Relaxed surfaces of MgB2C2 (Pnnm)

Miller indices refer to the conventional cell with roughly a = 7.2 Å, b = 4.6 Å, c = 2.8 Å. A slab's termination, or an adsorbate's site, needn't be the most stable one. Unless it was free, the lattice is the bulk crystal's, which may come from another functional.

A (100) slab with C added as an adsorbate (16 B, 17 C and 8 Mg atoms, net moment 0.6 μB), relaxed in r2SCAN with the first 22 atoms held:
41
Lattice="4.6167 5.5313 0 -4.6167 5.5313 0 0 0 21.5238" pbc="T T F"
Mg -2.281 6.914 6.145
Mg 2.336 6.914 6.145
C -1.304 2.773 7.496
B -0.547 4.148 7.533
C -1.304 5.523 7.496
C 3.313 5.523 7.496
C -1.304 8.305 7.496
B -0.547 9.68 7.533
B -0.531 1.383 7.571
B -0.531 6.914 7.571
B 1.767 2.802 7.842
B -2.849 5.495 7.842
B 1.767 5.495 7.842
B 1.767 8.333 7.842
C 1.005 1.383 7.89
C 1.005 6.914 7.89
C 0.981 4.148 7.973
C 0.981 9.68 7.973
Mg 0 0 9.512
Mg 0 2.766 9.512
Mg 0 5.531 9.512
Mg 0 8.297 9.512
C -0.998 1.39 11.111
C -1.061 4.148 11.096
C -0.998 6.907 11.116
C -1.023 9.68 11.09
B 2.82 5.559 11.154
B -1.797 8.27 11.157
B -1.84 2.661 11.295
B -1.84 5.637 11.301
B 0.495 9.68 11.4
B 0.529 1.392 11.49
C 1.317 2.753 11.501
C -3.349 5.529 11.526
C 1.318 5.545 11.499
B 0.53 6.905 11.49
C 1.268 8.299 11.524
B 0.581 4.15 11.616
C -0.81 4.152 12.469
Mg 2.453 4.151 13.013
Mg -2.805 4.147 13.222

A (100) slab with C added as an adsorbate (16 B, 17 C and 8 Mg atoms), relaxed in r2SCAN with the first 22 atoms held:
41
Lattice="4.6167 5.5313 0 -4.6167 5.5313 0 0 0 21.5238" pbc="T T F"
Mg -2.281 6.914 6.145
Mg 2.336 6.914 6.145
C -1.304 2.773 7.496
B -0.547 4.148 7.533
C -1.304 5.523 7.496
C 3.313 5.523 7.496
C -1.304 8.305 7.496
B -0.547 9.68 7.533
B -0.531 1.383 7.571
B -0.531 6.914 7.571
B 1.767 2.802 7.842
B -2.849 5.495 7.842
B 1.767 5.495 7.842
B 1.767 8.333 7.842
C 1.005 1.383 7.89
C 1.005 6.914 7.89
C 0.981 4.148 7.973
C 0.981 9.68 7.973
Mg 0 0 9.512
Mg 0 2.766 9.512
Mg 0 5.531 9.512
Mg 0 8.297 9.512
C -1.013 1.394 11.069
B 2.815 5.564 11.147
C -1.013 6.903 11.067
B -1.802 8.264 11.144
C -1.029 9.68 11.078
C -1.086 4.149 11.166
B -1.865 2.664 11.255
B -1.864 5.633 11.255
B 0.473 9.68 11.413
B 0.512 1.395 11.486
C 1.31 2.743 11.486
C -3.369 5.534 11.542
C 1.309 5.554 11.487
B 0.512 6.902 11.486
C 1.247 8.294 11.543
B 0.549 4.148 11.552
C -0.681 4.147 12.532
Mg 2.294 4.147 12.93
Mg -2.682 4.15 13.137

A (100) slab with C added as an adsorbate (16 B, 17 C and 8 Mg atoms, net moment 0.1 μB), relaxed in r2SCAN with the first 22 atoms held:
41
Lattice="4.6167 5.5313 0 -4.6167 5.5313 0 0 0 21.5238" pbc="T T F"
Mg -2.281 6.914 6.145
Mg 2.336 6.914 6.145
C -1.304 2.773 7.496
B -0.547 4.148 7.533
C -1.304 5.523 7.496
C 3.313 5.523 7.496
C -1.304 8.305 7.496
B -0.547 9.68 7.533
B -0.531 1.383 7.571
B -0.531 6.914 7.571
B 1.767 2.802 7.842
B -2.849 5.495 7.842
B 1.767 5.495 7.842
B 1.767 8.333 7.842
C 1.005 1.383 7.89
C 1.005 6.914 7.89
C 0.981 4.148 7.973
C 0.981 9.68 7.973
Mg 0 0 9.512
Mg 0 2.766 9.512
Mg 0 5.531 9.512
Mg 0 8.297 9.512
C -0.977 1.401 11.059
B -1.796 2.793 11.094
C -0.977 4.157 11.116
C -0.972 6.93 11.131
B -1.757 5.555 11.211
B 2.839 5.556 11.201
B -1.678 8.28 11.338
C -0.995 9.689 11.275
B 0.556 1.269 11.419
C -3.283 5.509 11.397
C 1.318 5.585 11.521
B 0.579 6.955 11.467
C 1.345 8.313 11.461
B 0.592 9.68 11.483
B 0.421 4.328 11.706
C 1.398 2.578 11.866
C 0.874 3.201 12.973
Mg -1.18 2.321 13.176
Mg 2.453 4.628 13.244

A (100) slab with C added as an adsorbate (16 B, 17 C and 8 Mg atoms, net moment 0.9 μB), relaxed in r2SCAN with the first 22 atoms held:
41
Lattice="4.6167 5.5313 0 -4.6167 5.5313 0 0 0 21.5238" pbc="T T F"
Mg -2.281 6.914 6.145
Mg 2.336 6.914 6.145
C -1.304 2.773 7.496
B -0.547 4.148 7.533
C -1.304 5.523 7.496
C 3.313 5.523 7.496
C -1.304 8.305 7.496
B -0.547 9.68 7.533
B -0.531 1.383 7.571
B -0.531 6.914 7.571
B 1.767 2.802 7.842
B -2.849 5.495 7.842
B 1.767 5.495 7.842
B 1.767 8.333 7.842
C 1.005 1.383 7.89
C 1.005 6.914 7.89
C 0.981 4.148 7.973
C 0.981 9.68 7.973
Mg 0 0 9.512
Mg 0 2.766 9.512
Mg 0 5.531 9.512
Mg 0 8.297 9.512
C -1.035 6.898 10.982
C -0.98 1.38 11.106
B -1.757 2.734 11.232
C -0.997 4.149 11.178
B -1.82 5.472 11.211
C -0.995 9.679 11.226
B 2.857 5.556 11.262
B -1.798 8.327 11.29
B 0.543 1.384 11.451
C 1.293 2.769 11.47
B 0.54 4.151 11.455
C -3.316 5.529 11.477
B 0.545 9.678 11.475
C 1.323 5.527 11.575
C 1.337 8.307 11.558
B 0.64 6.917 11.727
C -0.889 7.086 12.35
Mg -2.302 4.197 13.043
Mg 2.269 4.035 13.061

A (100) slab (16 B, 16 C and 8 Mg atoms), relaxed in r2SCAN with the first 22 atoms held:
40
Lattice="4.6167 5.5313 0 -4.6167 5.5313 0 0 0 21.5238" pbc="T T F"
Mg -2.281 6.914 6.145
Mg 2.336 6.914 6.145
C -1.304 2.773 7.496
B -0.547 4.148 7.533
C -1.304 5.523 7.496
C 3.313 5.523 7.496
C -1.304 8.305 7.496
B -0.547 9.68 7.533
B -0.531 1.383 7.571
B -0.531 6.914 7.571
B 1.767 2.802 7.842
B -2.849 5.495 7.842
B 1.767 5.495 7.842
B 1.767 8.333 7.842
C 1.005 1.383 7.89
C 1.005 6.914 7.89
C 0.981 4.148 7.973
C 0.981 9.68 7.973
Mg 0 0 9.512
Mg 0 2.766 9.512
Mg 0 5.531 9.512
Mg 0 8.297 9.512
C -0.98 1.383 11.056
C -1.005 4.148 11.136
C -0.98 6.914 11.056
C -1.005 9.68 11.129
B -1.766 2.73 11.185
B -1.767 5.567 11.184
B 2.85 5.567 11.181
B -1.767 8.261 11.182
B 0.548 1.383 11.493
C 1.305 2.759 11.528
B 0.532 4.148 11.454
C -3.313 5.539 11.529
C 1.305 5.538 11.529
B 0.548 6.914 11.494
C 1.304 8.29 11.529
B 0.532 9.68 11.453
Mg -2.338 4.149 12.89
Mg 2.285 4.148 12.887

A (100) slab (16 B, 16 C and 8 Mg atoms), relaxed in HSE06+D4 with the first 22 atoms held:
40
Lattice="4.6167 5.5313 0 -4.6167 5.5313 0 0 0 21.5238" pbc="T T F"
Mg -2.281 6.914 6.145
Mg 2.336 6.914 6.145
C -1.304 2.773 7.496
B -0.547 4.148 7.533
C -1.304 5.523 7.496
C 3.313 5.523 7.496
C -1.304 8.305 7.496
B -0.547 9.68 7.533
B -0.531 1.383 7.571
B -0.531 6.914 7.571
B 1.767 2.802 7.842
B -2.849 5.495 7.842
B 1.767 5.495 7.842
B 1.767 8.333 7.842
C 1.005 1.383 7.89
C 1.005 6.914 7.89
C 0.981 4.148 7.973
C 0.981 9.68 7.973
Mg 0 0 9.512
Mg 0 2.766 9.512
Mg 0 5.531 9.512
Mg 0 8.297 9.512
C -0.984 1.383 11.03
C -0.984 6.914 11.03
C -1.009 4.148 11.102
C -1.009 9.68 11.102
B -1.774 2.728 11.15
B -1.774 5.569 11.15
B 2.842 5.569 11.15
B -1.774 8.26 11.15
B 0.525 4.148 11.423
B 0.525 9.68 11.423
B 0.541 1.383 11.467
C 1.301 2.758 11.504
C -3.316 5.539 11.504
C 1.301 5.539 11.504
B 0.541 6.914 11.467
C 1.301 8.289 11.504
Mg -2.34 4.148 12.825
Mg 2.276 4.148 12.825

A (100) slab with C added as an adsorbate (16 B, 17 C and 8 Mg atoms, net moment 2 μB), relaxed in HSE06+D4 with the first 22 atoms held:
41
Lattice="4.6167 5.5313 0 -4.6167 5.5313 0 0 0 21.5238" pbc="T T F"
Mg -2.281 6.914 6.145
Mg 2.336 6.914 6.145
C -1.304 2.773 7.496
B -0.547 4.148 7.533
C -1.304 5.523 7.496
C 3.313 5.523 7.496
C -1.304 8.305 7.496
B -0.547 9.68 7.533
B -0.531 1.383 7.571
B -0.531 6.914 7.571
B 1.767 2.802 7.842
B -2.849 5.495 7.842
B 1.767 5.495 7.842
B 1.767 8.333 7.842
C 1.005 1.383 7.89
C 1.005 6.914 7.89
C 0.981 4.148 7.973
C 0.981 9.68 7.973
Mg 0 0 9.512
Mg 0 2.766 9.512
Mg 0 5.531 9.512
Mg 0 8.297 9.512
C -1.043 9.68 11.047
C -1.012 1.391 11.085
C -1.076 4.154 11.055
B 2.803 5.558 11.124
C -1.011 6.906 11.072
B -1.812 8.27 11.118
B -1.862 5.642 11.245
B -1.86 2.654 11.262
B 0.484 9.68 11.365
B 0.515 1.393 11.472
C 1.304 2.754 11.474
C -3.365 5.532 11.49
C 1.302 5.541 11.482
B 0.513 6.903 11.471
C 1.251 8.296 11.493
B 0.577 4.146 11.579
C -0.851 4.129 12.414
Mg 2.466 4.145 12.969
Mg -2.852 4.15 13.193

A (100) slab with C added as an adsorbate (16 B, 17 C and 8 Mg atoms), relaxed in HSE06+D4 with the first 22 atoms held:
41
Lattice="4.6167 5.5313 0 -4.6167 5.5313 0 0 0 21.5238" pbc="T T F"
Mg -2.281 6.914 6.145
Mg 2.336 6.914 6.145
C -1.304 2.773 7.496
B -0.547 4.148 7.533
C -1.304 5.523 7.496
C 3.313 5.523 7.496
C -1.304 8.305 7.496
B -0.547 9.68 7.533
B -0.531 1.383 7.571
B -0.531 6.914 7.571
B 1.767 2.802 7.842
B -2.849 5.495 7.842
B 1.767 5.495 7.842
B 1.767 8.333 7.842
C 1.005 1.383 7.89
C 1.005 6.914 7.89
C 0.981 4.148 7.973
C 0.981 9.68 7.973
Mg 0 0 9.512
Mg 0 2.766 9.512
Mg 0 5.531 9.512
Mg 0 8.297 9.512
C -1.036 1.398 11.03
C -1.036 6.899 11.031
B 2.79 5.573 11.1
B -1.826 8.255 11.101
C -1.052 9.68 11.057
B -1.891 2.669 11.21
C -1.108 4.148 11.169
B -1.891 5.628 11.211
C 1.287 2.736 11.43
C 1.288 5.561 11.43
B 0.444 9.68 11.404
B 0.487 1.396 11.459
B 0.512 4.149 11.477
C -3.394 5.539 11.526
B 0.487 6.901 11.459
C 1.223 8.289 11.526
C -0.646 4.149 12.526
Mg 2.199 4.149 12.812
Mg -2.65 4.148 13.04
